Relaxed structures from a DFT study of an ordered monolayer of the thiol C8H18S (R-SH → RS* + H*, R = octyl, H* on a surface anion) on bare α-Al2O3(0001)

They can include metastable forms, forms that only their symmetry keeps from distorting, and reference structures, such as a clean host or a free molecule. Many lattices were held, and may come from another functional. Learned potentials proposed many of the starting structures, and made any amorphous part.

A slab (8 Al, 8 C, 18 H, 12 O and 1 S atoms), relaxed in rev-vdW-DF2 with the first 5 atoms held:
47
Lattice="4.4914 -1.5559 0 -0.8983 4.6676 0 0 0 36" pbc="T T F"
Al 0.001 0 1
O 2.917 -0.966 1.137
O 1.299 1.069 1.137
O 3.871 1.453 1.137
Al 0.899 2.593 2.002
Al 2.697 0.518 2.3
O -0.213 1.618 3.287
O 2.296 2.111 3.304
O 0.619 4.046 3.308
Al 4.489 -1.552 4.182
Al 0.907 2.593 4.639
O 3.136 -1.07 5.51
O 1.088 0.961 5.518
O 3.866 1.623 5.489
Al 2.656 0.512 6.437
Al -0.853 4.584 6.783
O 1.597 -0.509 7.58
O 2.498 1.944 7.637
O 4.203 -0.088 7.887
Al 1.062 2.632 8.354
H 3.671 -0.314 8.713
S 1.406 3.351 10.419
H 3.04 1.577 10.732
C 2.212 1.977 11.335
H 1.469 1.175 11.464
H 4.408 -1.456 12.545
C 2.73 2.442 12.689
H -0.378 2.356 12.903
H 1.915 2.922 13.261
C 3.3 1.27 13.486
H 2.517 0.495 13.592
H 0.119 3.973 14.777
C 3.815 1.653 14.872
H 0.678 1.541 15.075
H 3.002 2.133 15.449
H 3.554 -0.312 15.716
C -0.142 2.011 15.65
H 1.154 3.104 17.002
C 0.351 2.343 17.058
H 1.695 0.667 17.238
H -0.468 2.809 17.636
H 0.067 0.357 17.838
C 0.866 1.12 17.811
C 1.327 1.426 19.235
H 2.143 2.17 19.24
H 1.696 0.52 19.744
H 0.5 1.838 19.839

A slab (8 Al, 8 C, 18 H, 12 O and 1 S atoms), relaxed in rev-vdW-DF2 with the first 5 atoms held:
47
Lattice="4.4914 -1.5559 0 -0.8983 4.6676 0 0 0 36" pbc="T T F"
Al 0.001 0 1
O 2.917 -0.966 1.137
O 1.299 1.069 1.137
O 3.871 1.453 1.137
Al 0.899 2.593 2.002
Al 2.695 0.518 2.298
O -0.217 1.626 3.304
O 2.299 2.109 3.307
O 0.611 4.044 3.288
Al 0.006 0.002 4.181
Al 0.896 2.587 4.638
O 3.068 -1.048 5.489
O 1.103 0.934 5.51
O -0.609 3.247 5.52
Al 2.71 0.556 6.439
Al 3.501 3.114 6.78
O 4.037 -0.025 7.631
O 2.362 1.986 7.597
O 1.439 -0.476 7.869
Al 0.849 2.436 8.363
H 1.537 0.101 8.681
H 3.199 2.535 10.388
S 0.883 1.839 10.488
C 2.384 2.69 11.109
H 3.06 -0.9 11.16
H 3.033 1.097 12.414
C 2.813 2.179 12.478
H -0.713 4.226 12.713
H 0.873 1.911 13.416
C 1.821 2.449 13.608
H 1.562 3.527 13.62
H 2.659 0.972 14.951
C 2.38 2.045 14.972
H 3.325 2.595 15.153
H 0.494 1.712 15.99
C 1.425 2.295 16.139
H 1.117 3.36 16.142
H 2.346 0.876 17.491
C 2.041 1.941 17.493
H 2.977 2.519 17.628
H 0.185 1.612 18.555
C 1.114 2.2 18.681
H 0.801 3.261 18.673
C 1.76 1.863 20.025
H 2.042 0.798 20.074
H 2.679 2.455 20.181
H 1.079 2.07 20.866

A slab (8 Al, 8 C, 18 H, 12 O and 1 S atoms), relaxed in rev-vdW-DF2 with the first 5 atoms held:
47
Lattice="4.4914 -1.5559 0 -0.8983 4.6676 0 0 0 36" pbc="T T F"
Al 0.001 0 1
O 2.917 -0.966 1.137
O 1.299 1.069 1.137
O 3.871 1.453 1.137
Al 0.899 2.593 2.002
Al 2.695 0.519 2.3
O -0.217 1.627 3.304
O 2.297 2.11 3.308
O 0.612 4.045 3.288
Al 0.006 0.004 4.182
Al 0.896 2.59 4.639
O 3.068 -1.043 5.488
O 1.1 0.935 5.511
O -0.608 3.249 5.517
Al 2.709 0.559 6.435
Al 3.501 3.118 6.785
O 4.026 -0.021 7.639
O 2.354 1.99 7.575
O 1.42 -0.483 7.889
Al 0.849 2.432 8.354
H 1.503 0.102 8.711
S 1.35 1.705 10.389
H 3.43 -0.017 10.67
C -0.197 1.329 11.313
H 4.307 -1.312 11.496
H -0.407 3.171 12.428
C -0.316 2.087 12.629
H 3.22 0.222 13.098
H 1.767 2.242 13.182
C 0.829 1.845 13.61
H 0.983 0.753 13.724
H 0.324 3.537 14.862
C 0.588 2.469 14.984
H -0.293 1.993 15.457
H 2.661 2.853 15.451
C 1.79 2.356 15.919
H 2.073 1.29 16.022
H 2.157 -0.65 17.2
C 1.546 2.953 17.304
H 0.022 0.243 17.768
H 0.678 2.453 17.774
C 2.751 2.848 18.236
H 3.043 1.786 18.332
H 3.125 -0.164 19.56
C 2.497 3.437 19.623
H 1.666 2.916 20.127
H 4.285 -1.314 20.267

A slab (24 Al, 16 C, 36 H, 36 O and 2 S atoms), relaxed in rev-vdW-DF2 with the first 15 atoms held:
114
Lattice="1.7966 12.4468 0 -4.4914 1.5559 0 0 0 36" pbc="T T F"
Al -4.49 1.556 1
Al -0.897 4.668 1
Al -1.796 9.335 1
O -1.574 0.59 1.137
O -3.192 2.625 1.137
O -0.621 3.009 1.137
O -2.472 5.258 1.137
O 0.401 5.737 1.137
O -1.519 7.677 1.137
O 1.121 8.369 1.137
O -0.498 10.404 1.137
O -2.417 12.344 1.137
Al -3.592 4.149 2.002
Al 0.001 7.261 2.002
Al -0.897 11.929 2.002
Al -1.797 2.066 2.297
Al -2.683 6.756 2.304
Al 0.893 9.85 2.304
O -0.192 1.614 3.298
O -2.148 3.67 3.326
O -3.854 5.584 3.31
O -1.135 6.268 3.313
O -3.108 8.341 3.296
O -0.3 8.716 3.298
O -2.018 10.971 3.293
O 0.49 11.447 3.286
O -1.188 13.409 3.317
Al -0.842 4.682 4.221
Al -1.817 9.344 4.205
Al 1.761 12.415 4.209
Al -3.559 4.131 4.515
Al -0.92 11.926 4.648
Al -0.006 7.3 4.676
O -1.37 0.476 5.45
O 0.195 5.632 5.488
O -1.554 7.895 5.487
O -3.181 9.884 5.502
O -0.72 10.322 5.517
O -2.422 12.577 5.519
O -3.321 2.63 5.602
O -0.522 3.166 5.583
O -2.35 5.055 5.666
Al -1.774 1.948 6.484
Al 0.828 9.889 6.504
Al -2.671 6.845 6.637
Al -1.788 9.344 6.815
Al -0.82 4.814 6.873
Al -2.69 13.941 6.893
Al -3.621 4.187 7.093
O -2.922 1.108 7.636
O -0.374 1.545 7.638
O -2.983 8.317 7.634
O -0.257 8.913 7.638
O -2.018 3.59 7.722
O -3.845 5.807 7.683
O -1.261 6.29 7.709
O 0.62 11.336 7.676
O -2.138 10.915 7.843
Al 0.002 7.329 8.378
Al -0.757 12.059 8.494
H -1.87 3.259 8.632
H -2.663 10.687 8.659
H -3.034 6.952 9.944
S 0.467 7.573 10.514
S -1.033 12.458 10.63
H -0.884 4.918 10.775
H -0.609 10.054 10.8
C -3.426 7.412 10.865
H -3.766 4.572 11.056
C -0.04 5.011 11.488
C -0.568 10.897 11.507
H -2.577 7.519 11.559
H 0.478 10.999 11.839
C 0.434 3.626 11.936
H -1.53 2.716 12.131
H -2.545 10.55 12.266
H -0.447 5.55 12.364
H 0.065 0.847 12.533
H -3.142 5.292 12.55
H -0.912 8.562 12.655
C -1.521 10.629 12.669
C -0.631 2.891 12.752
C -0.16 1.565 13.346
C -1.164 9.333 13.405
H -1.519 11.487 13.365
H -0.954 3.557 13.579
H -3.214 8.71 13.685
H -2.125 0.76 13.755
H -3.699 3.281 13.889
H -1.645 6.748 14.049
H -0.247 9.474 14.007
H 1.272 11.35 14.234
C -1.186 0.96 14.304
C -2.289 8.792 14.289
C -1.944 7.423 14.877
H 0.517 5.13 15.009
C 1.094 12.132 14.995
H -1.446 1.711 15.077
H -2.521 9.506 15.104
H -2.439 4.73 15.333
H -1.051 7.513 15.526
H -2.414 13.883 15.464
H -0.871 11.404 15.621
C -3.08 6.765 15.658
C 0.12 11.615 16.055
C -2.716 5.377 16.188
H -0.266 3.079 16.374
H -3.377 7.417 16.504
H 0.485 10.686 16.524
H -1.809 5.453 16.816
H -0.022 12.362 16.854
C -3.843 4.719 16.983
H -3.568 3.706 17.317
H 0.397 3.757 17.878

A slab (24 Al, 16 C, 36 H, 36 O and 2 S atoms), relaxed in rev-vdW-DF2 with the first 15 atoms held:
114
Lattice="2.6948 7.7793 0 -5.3896 6.2234 0 0 0 36" pbc="T T F"
Al -0.897 4.668 1
Al -5.389 6.224 1
Al -1.796 9.335 1
O -0.621 3.009 1.137
O -2.472 5.258 1.137
O 0.401 5.737 1.137
O -4.091 7.293 1.137
O -1.519 7.677 1.137
O 1.121 8.369 1.137
O -3.37 9.925 1.137
O -0.498 10.404 1.137
O -2.417 12.344 1.137
Al 0.899 2.594 2.002
Al -3.592 4.149 2.002
Al 0.001 7.261 2.002
Al -1.793 2.071 2.3
Al 1.794 5.189 2.3
Al -2.694 6.747 2.3
O -0.228 1.628 3.301
O -2.188 3.687 3.298
O 0.619 4.046 3.286
O -3.882 5.598 3.303
O -1.13 6.281 3.324
O 1.412 6.786 3.315
O -3.1 8.329 3.278
O -0.285 8.733 3.326
O -1.998 10.949 3.3
Al 0.005 0.026 4.22
Al -0.864 4.653 4.199
Al -1.838 9.307 4.207
Al -3.587 4.153 4.511
Al 0.887 2.595 4.664
Al -0.013 7.281 4.667
O -0.651 3.252 5.502
O 0.222 5.637 5.482
O -4.277 7.194 5.49
O -1.523 7.94 5.502
O 1.325 8.24 5.541
O -3.174 9.832 5.452
O -0.642 10.441 5.625
O -2.361 12.521 5.576
O -2.398 5.097 5.654
Al -1.751 2.039 6.529
Al -3.616 11.335 6.475
Al -2.704 6.839 6.628
Al -0.818 4.756 6.829
Al 0.01 0.129 6.861
Al -1.805 9.35 6.881
Al -3.638 4.23 7.076
O 0.653 4.24 7.643
O -1.246 6.281 7.62
O -2.203 10.948 7.63
O -0.374 1.649 7.684
O -2.049 3.641 7.742
O -3.892 5.834 7.681
O -2.965 8.299 7.694
O -0.247 8.94 7.676
O 1.52 6.744 7.787
Al 0.914 2.646 8.411
Al -0.17 7.371 8.47
H 1.986 6.335 8.557
H -1.909 3.408 8.685
H -3.608 11.206 10.064
H -2.362 9.941 10.241
S 0.784 2.837 10.608
S -0.155 7.056 10.64
H 0.368 9.46 10.617
C -3.284 10.354 10.683
C 0.105 8.722 11.394
H -2.221 12.753 11.385
H -0.996 11.493 11.584
H -0.863 9.018 11.827
H -0.532 0.718 11.989
C -3.008 10.865 12.089
C -1.903 11.926 12.05
H 1.456 5.073 12.512
C 1.185 8.676 12.468
H -1.394 3.052 12.6
H -3.383 6.572 12.678
H -2.713 10.026 12.748
H -2.214 5.265 12.832
H 0.998 7.817 13.137
C -1.449 2.187 13.287
C -3.083 5.732 13.335
C -1.527 12.495 13.417
H 0.669 2.035 13.603
H -1.743 8.08 13.921
H 0.314 10.082 13.873
H -2.415 12.964 13.882
H -0.631 6.719 14.066
H -1.233 11.667 14.09
C -0.234 2.223 14.213
H -0.104 4.375 14.217
C -1.459 7.238 14.582
C -2.64 6.274 14.694
H -0.296 1.391 14.942
C -0.059 3.548 14.952
H -3.298 9.641 15.022
H -3.487 6.779 15.193
H -2.358 5.431 15.352
H -0.906 3.708 15.647
H 1.442 5.782 15.602
C -4.129 9.859 15.719
H -0.103 8.442 15.811
C -0.974 7.776 15.927
C 1.508 4.993 16.375
H -1.765 8.347 16.436
H -1.703 11.114 16.382
H -4.096 9.064 16.49
H -0.677 6.953 16.594
H 0.696 5.203 17.096
C -2.531 11.309 17.083
H -2.369 12.308 17.518
H -2.455 10.57 17.897

A slab (24 Al, 16 C, 36 H, 36 O and 2 S atoms), relaxed in rev-vdW-DF2 with the first 15 atoms held:
114
Lattice="1.7966 12.4468 0 -4.4914 1.5559 0 0 0 36" pbc="T T F"
Al -4.49 1.556 1
Al -0.897 4.668 1
Al -1.796 9.335 1
O -1.574 0.59 1.137
O -3.192 2.625 1.137
O -0.621 3.009 1.137
O -2.472 5.258 1.137
O 0.401 5.737 1.137
O -1.519 7.677 1.137
O 1.121 8.369 1.137
O -0.498 10.404 1.137
O -2.417 12.344 1.137
Al -3.592 4.149 2.002
Al 0.001 7.261 2.002
Al -0.897 11.929 2.002
Al -1.797 2.066 2.296
Al -2.683 6.756 2.304
Al 0.893 9.85 2.304
O -0.191 1.615 3.297
O -2.147 3.67 3.327
O -3.853 5.585 3.311
O -1.135 6.268 3.314
O -3.108 8.341 3.296
O -0.3 8.716 3.298
O -2.018 10.972 3.292
O 0.49 11.447 3.286
O -1.188 13.41 3.316
Al -0.842 4.683 4.224
Al -1.818 9.344 4.204
Al 1.762 12.415 4.207
Al -3.558 4.132 4.515
Al -0.92 11.926 4.648
Al -0.007 7.3 4.676
O -1.369 0.476 5.45
O 0.195 5.633 5.491
O -1.555 7.895 5.488
O -3.181 9.883 5.5
O -0.72 10.321 5.516
O -2.421 12.577 5.517
O -3.32 2.631 5.601
O -0.521 3.168 5.583
O -2.35 5.056 5.669
Al -1.773 1.95 6.483
Al 0.828 9.887 6.504
Al -2.67 6.847 6.642
Al -1.788 9.343 6.813
Al -0.819 4.818 6.878
Al -2.69 13.943 6.889
Al -3.62 4.189 7.093
O -2.923 1.11 7.636
O -0.374 1.546 7.636
O -2.983 8.32 7.638
O -0.258 8.913 7.638
O -2.017 3.592 7.722
O -3.844 5.809 7.685
O -1.259 6.293 7.715
O 0.623 11.336 7.674
O -2.141 10.915 7.834
Al 0.004 7.334 8.387
Al -0.759 12.057 8.483
H -1.87 3.259 8.631
H -2.656 10.678 8.655
H -2.89 7.042 9.945
S 0.474 7.591 10.527
S -0.989 12.368 10.635
H 0.421 10.373 10.703
H -0.654 4.769 10.788
C -3.309 7.474 10.868
H -3.365 4.616 11.188
H -1.21 10.074 11.381
C -0.366 10.782 11.354
C 0.159 4.989 11.508
H -2.462 7.64 11.554
C -3.702 5.251 12.032
H -1.001 2.503 12.38
H -0.322 5.518 12.352
H -2.787 5.513 12.598
H 1.06 11.74 12.626
C 0.215 11.04 12.74
H -3.152 10.743 12.756
H -3.664 2.522 13.016
C -0.145 2.91 12.952
H -1.076 8.544 13.126
C 0.695 9.763 13.444
H -0.543 11.548 13.367
C -3.941 3.337 13.714
H -0.577 3.616 13.687
H 0.69 7.016 14.008
C -0.431 8.868 13.964
H -2.986 3.714 14.128
H 1.333 10.049 14.3
H -1.272 0.875 14.441
H -1.703 6.428 14.546
H -1.078 9.458 14.644
C 0.091 7.637 14.704
C -0.306 1.224 14.85
H -1.981 13.323 14.914
C -1.013 6.788 15.335
H 0.084 4.925 15.459
H 0.793 7.962 15.497
C -4.132 1.644 15.627
H -0.557 2.046 15.55
H -1.626 7.427 16
H -3.225 2.025 16.131
H -2.333 4.431 16.111
C -0.485 5.594 16.132
H 0.333 11.462 16.162
C 1.222 11.894 16.653
C -1.591 4.807 16.835
H 0.245 5.956 16.881
H -2.77 12.644 17.213
H -1.19 3.94 17.384
H 0.863 12.64 17.382
H -2.131 5.444 17.556

A slab (24 Al, 16 C, 36 H, 36 O and 2 S atoms), relaxed in rev-vdW-DF2 with the first 15 atoms held:
114
Lattice="1.7966 12.4468 0 -4.4914 1.5559 0 0 0 36" pbc="T T F"
Al -4.49 1.556 1
Al -0.897 4.668 1
Al -1.796 9.335 1
O -1.574 0.59 1.137
O -3.192 2.625 1.137
O -0.621 3.009 1.137
O -2.472 5.258 1.137
O 0.401 5.737 1.137
O -1.519 7.677 1.137
O 1.121 8.369 1.137
O -0.498 10.404 1.137
O -2.417 12.344 1.137
Al -3.592 4.149 2.002
Al 0.001 7.261 2.002
Al -0.897 11.929 2.002
Al -1.798 2.072 2.304
Al -2.692 6.746 2.295
Al 0.9 9.855 2.301
O -0.219 1.624 3.307
O -2.192 3.673 3.307
O -3.875 5.6 3.309
O -1.117 6.284 3.294
O -3.091 8.328 3.293
O -0.282 8.711 3.289
O -2.009 10.962 3.299
O 0.501 11.456 3.292
O -1.181 13.388 3.315
Al -0.899 4.673 4.185
Al -1.788 9.333 4.19
Al 1.785 12.444 4.191
Al -3.591 4.153 4.618
Al 0.009 7.269 4.622
Al -0.906 11.925 4.653
O -3.372 2.55 5.528
O -0.613 3.211 5.532
O -2.289 5.17 5.537
O 0.192 5.638 5.511
O -1.503 7.881 5.489
O -3.156 9.803 5.458
O -0.646 10.297 5.5
O -2.455 12.565 5.507
O 0.402 12.909 5.541
Al -2.711 6.821 6.436
Al 0.925 9.772 6.432
Al -1.814 2.047 6.542
Al -0.865 4.659 6.778
Al -1.743 9.353 6.817
Al 1.789 12.442 6.783
O -2.992 1.122 7.632
O -2.904 8.238 7.632
O -0.214 8.915 7.639
O -2.161 10.918 7.612
O -0.419 1.508 7.695
O -1.982 3.595 7.717
O -3.809 5.816 7.67
O -1.212 6.25 7.739
Al -3.597 4.124 7.814
O 0.631 11.382 7.886
Al 0.18 7.389 8.377
Al -1.032 12.012 8.397
H -1.737 6.156 8.57
H 1.096 11.028 8.698
H 0.636 4.986 9.886
S -0.192 7.195 10.546
H -1.735 9.924 10.521
S -1.57 12.368 10.51
H -1.639 4.561 10.837
C 0.339 5.448 10.84
H -0.101 2.618 11.027
C -1.445 10.687 11.265
C -0.763 4.639 11.511
H -3.258 7.044 11.48
H -0.386 10.529 11.525
C -0.302 3.239 11.927
H 1.102 9.093 12.172
H -2.274 2.404 12.264
H -1.114 5.183 12.408
H -2.001 8.429 12.415
H -0.759 0.467 12.498
H -3.832 4.874 12.47
C -2.339 10.558 12.493
C -1.324 2.533 12.816
C -2.136 9.208 13.187
H -2.141 11.388 13.193
C -0.864 1.175 13.343
H 0.265 7.223 13.507
H -1.551 3.195 13.677
H 0.143 1.275 13.793
H -1.192 9.221 13.763
H -2.829 6.691 13.925
H -1.047 13.013 13.946
H 0.392 10.964 14.049
C -3.291 8.793 14.098
C -0.032 13.054 14.383
C -3.063 7.419 14.729
H -0.663 5.328 14.908
H 1.049 7.993 14.894
C 0.359 11.669 14.899
H -1.894 1.308 15.238
H -3.827 4.793 15.26
H 1.389 11.709 15.302
H -2.163 7.454 15.371
C 0.246 5.338 15.541
H -1.622 11.067 15.595
C -0.589 11.138 15.974
C 0.487 3.935 16.101
H -0.291 10.134 16.32
H -1.609 3.396 16.395
H 0.028 6.036 16.373
H -3.072 5.495 16.694
H -0.604 11.805 16.852
C -0.664 3.417 16.962
H -0.469 2.396 17.327
H -0.82 4.063 17.843

A slab (16 Al, 8 C, 18 H, 24 O and 1 S atoms), relaxed in rev-vdW-DF2 with the first 10 atoms held:
67
Lattice="2.6948 7.7793 0 -4.4914 1.5559 0 0 0 36" pbc="T T F"
Al -4.49 1.556 1
Al -0.897 4.668 1
O -1.574 0.59 1.137
O -3.192 2.625 1.137
O -0.621 3.009 1.137
O -2.472 5.258 1.137
O 0.401 5.737 1.137
O -1.519 7.677 1.137
Al -3.592 4.149 2.002
Al 0.001 7.261 2.002
Al -1.791 2.083 2.303
Al 1.794 5.179 2.301
O -0.239 1.614 3.322
O -2.212 3.671 3.281
O 0.595 4.071 3.312
O -1.096 6.284 3.296
O 1.436 6.786 3.322
O -0.27 8.703 3.302
Al -4.447 1.563 4.237
Al -0.947 4.647 4.225
Al 0.023 7.255 4.516
Al 0.869 2.615 4.673
O -3.394 2.527 5.483
O -0.643 3.275 5.512
O -2.288 5.176 5.458
O 0.258 5.768 5.615
O -1.432 7.852 5.57
O 1.242 8.191 5.646
Al -2.701 6.639 6.523
Al -1.789 2.194 6.662
Al -4.423 1.736 6.879
Al -0.92 4.662 6.935
Al -0.04 7.322 7.083
O -1.292 6.266 7.649
O -2.956 1.156 7.672
O -0.359 1.667 7.685
O -2.13 3.643 7.691
O 0.635 4.27 7.69
O 1.565 6.741 7.714
Al 0.88 2.691 8.48
H 1.722 6.471 8.645
H -0.521 0.255 10.013
H -2.375 2.181 9.98
H -1.226 8.229 10.418
S -3.578 4.191 10.68
C -3.088 2.405 10.787
C -1.586 9.223 10.76
H 0.264 6.887 11.323
H 1.396 5.548 11.577
H -2.532 2.306 11.734
C 1.035 6.499 12.019
C 2.196 7.49 12.101
H -0.857 0.694 12.461
H -1.547 5.586 12.598
H -0.396 4.268 12.782
H -1.561 8.689 12.849
C -0.763 5.191 13.271
C 0.386 6.194 13.37
H -3.292 4.131 13.819
H 0.024 7.136 13.828
H -2.096 2.842 14.093
H 1.16 5.8 14.057
C -2.495 3.787 14.5
C -1.386 4.833 14.621
H -1.787 5.749 15.095
H -0.596 4.459 15.299
H -2.955 3.561 15.475

A slab (16 Al, 8 C, 18 H, 24 O and 1 S atoms), relaxed in rev-vdW-DF2 with the first 10 atoms held:
67
Lattice="2.6948 7.7793 0 -4.4914 1.5559 0 0 0 36" pbc="T T F"
Al -4.49 1.556 1
Al -0.897 4.668 1
O -1.574 0.59 1.137
O -3.192 2.625 1.137
O -0.621 3.009 1.137
O -2.472 5.258 1.137
O 0.401 5.737 1.137
O -1.519 7.677 1.137
Al -3.592 4.149 2.002
Al 0.001 7.261 2.002
Al -1.792 2.078 2.305
Al 1.796 5.182 2.298
O -0.23 1.615 3.313
O -2.209 3.672 3.287
O 0.611 4.072 3.315
O -1.096 6.281 3.288
O 1.432 6.777 3.33
O -0.283 8.703 3.298
Al -0.935 4.651 4.196
Al -4.46 1.574 4.257
Al 0.017 7.262 4.519
Al 0.899 2.597 4.681
O -3.382 2.504 5.495
O -0.632 3.25 5.476
O -2.26 5.186 5.49
O 0.21 5.752 5.626
O -1.402 7.805 5.59
O 1.26 8.208 5.581
Al 1.782 5.161 6.532
Al -1.773 2.136 6.622
Al -0.879 4.573 6.83
Al -4.417 1.635 6.947
Al 0.106 7.297 7.132
O 0.667 4.218 7.633
O 1.628 6.656 7.647
O -2.898 1.12 7.681
O -0.332 1.627 7.672
O -2.077 3.608 7.657
O -1.217 6.202 7.74
Al -3.576 4.196 8.415
H -1.515 6.173 8.682
H -4.229 1.681 10.006
H -1.811 2.542 10.112
S -3.243 4.46 10.577
C -3.62 1.657 10.928
C -2.564 2.76 10.883
H -0.386 8.467 10.908
H 1.064 6.752 11.195
H -2.028 2.832 11.842
C -0.058 0.123 12.14
C 1.664 6.722 12.128
H -2.254 7.332 12.076
H -0.616 1.077 12.164
H -0.845 5.504 12.4
H -3.945 1.652 13.068
H 0.375 4.539 13.228
C -0.219 5.469 13.313
C 0.726 6.672 13.334
H 0.135 7.607 13.384
H -2.736 4.228 13.64
H 1.331 6.646 14.261
H -1.496 3.234 14.445
C -2.064 4.178 14.512
C -1.121 5.382 14.545
H -1.712 6.313 14.632
H -2.694 4.128 15.415
H -0.49 5.336 15.452

A slab (16 Al, 8 C, 18 H, 24 O and 1 S atoms), relaxed in rev-vdW-DF2 with the first 10 atoms held:
67
Lattice="2.6948 7.7793 0 -4.4914 1.5559 0 0 0 36" pbc="T T F"
Al -4.49 1.556 1
Al -0.897 4.668 1
O -1.574 0.59 1.137
O -3.192 2.625 1.137
O -0.621 3.009 1.137
O -2.472 5.258 1.137
O 0.401 5.737 1.137
O -1.519 7.677 1.137
Al -3.592 4.149 2.002
Al 0.001 7.261 2.002
Al -1.798 2.071 2.299
Al -2.69 6.745 2.306
O -0.198 1.614 3.288
O -2.162 3.665 3.33
O 0.615 4.036 3.299
O -1.129 6.283 3.315
O 1.383 6.783 3.289
O -0.288 8.739 3.316
Al 2.658 7.764 4.197
Al -0.867 4.685 4.259
Al -3.577 4.151 4.517
Al 0 7.265 4.682
O -1.363 0.52 5.49
O 0.209 5.617 5.498
O -1.53 7.919 5.479
O -3.383 2.64 5.624
O -0.504 3.138 5.587
O -2.335 5.096 5.583
Al -1.81 2.051 6.53
Al 1.819 5.252 6.627
Al -1.776 9.242 6.83
Al -0.826 4.751 6.949
Al -3.484 4.189 7.127
O -2.925 1.11 7.637
O -1.965 3.545 7.646
O -0.316 1.537 7.736
O 0.692 4.233 7.681
O -1.232 6.298 7.675
O 1.512 6.726 7.656
Al 0.013 7.313 8.421
H -0.607 1.514 8.678
H 1.802 5.583 10.114
H 0.102 5.063 10.203
S 0.319 7.462 10.597
C 0.87 5.688 10.69
H 0.706 3.151 11.45
H -2.075 5.158 11.434
C -3.007 5.248 12.027
C 1.094 5.173 12.106
H -3.301 2.585 12.573
H -1.575 2.954 12.573
H 1.894 5.757 12.598
H 0.178 5.297 12.712
C -2.499 3.053 13.177
C -2.822 4.537 13.367
H -1.124 0.684 13.638
H -0.158 8.133 13.622
H -2.015 5.028 13.946
H 0.747 3.084 13.971
C -2.045 0.783 14.243
C -2.334 2.267 14.478
H -3.254 2.369 15.087
H -1.518 2.712 15.081
H 1.005 6.698 15.328
C 0.789 7.759 15.534
H -0.138 7.803 16.131
H 1.607 8.15 16.163

A slab (16 Al, 8 C, 18 H, 24 O and 1 S atoms), relaxed in rev-vdW-DF2 with the first 10 atoms held:
67
Lattice="2.6948 7.7793 0 -4.4914 1.5559 0 0 0 36" pbc="T T F"
Al -4.49 1.556 1
Al -0.897 4.668 1
O -1.574 0.59 1.137
O -3.192 2.625 1.137
O -0.621 3.009 1.137
O -2.472 5.258 1.137
O 0.401 5.737 1.137
O -1.519 7.677 1.137
Al -3.592 4.149 2.002
Al 0.001 7.261 2.002
Al -1.796 2.073 2.301
Al -2.692 6.744 2.299
O -0.211 1.624 3.295
O -2.188 3.67 3.307
O 0.62 4.045 3.309
O -1.116 6.285 3.298
O 1.396 6.777 3.297
O -0.286 8.717 3.299
Al -0.005 0.003 4.194
Al -0.895 4.67 4.188
Al -3.585 4.141 4.62
Al 0.004 7.271 4.635
O -1.371 0.478 5.481
O -3.363 2.531 5.524
O -0.603 3.203 5.528
O -2.286 5.157 5.537
O 0.187 5.63 5.519
O -1.526 7.867 5.487
Al 1.767 5.225 6.445
Al -1.795 2.025 6.514
Al -0.861 4.638 6.787
Al -1.786 9.28 6.803
O -2.948 1.092 7.627
O 1.555 6.634 7.643
O -0.409 1.47 7.704
O -1.978 3.566 7.7
O 0.679 4.224 7.686
Al -3.591 4.09 7.843
O -1.223 6.221 7.763
Al 0.162 7.367 8.399
H -1.763 6.111 8.58
H -1.97 2.266 9.874
H -1.651 9.116 10.062
S -0.148 7.267 10.59
C -2.544 2.3 10.817
H -3.103 3.264 10.814
C -0.878 8.953 10.826
H -0.021 3.464 11.042
H -1.4 8.902 11.795
H -1.188 4.439 11.93
H -1.022 1.357 12.023
C -1.585 2.308 12.006
C -0.618 3.491 11.98
H -2.582 6.262 12.276
H -2.168 2.334 12.948
H 0.686 5.663 13.108
C 0.325 3.531 13.182
H -3.579 4.148 13.223
C 1.274 4.73 13.184
H -0.693 7.506 13.566
H -0.282 3.545 14.108
C -2.328 6.347 14.427
C -1.378 7.545 14.428
H -1.94 8.494 14.368
H -1.743 5.411 14.504
H 1.521 4.824 15.327
H -0.764 7.577 15.342
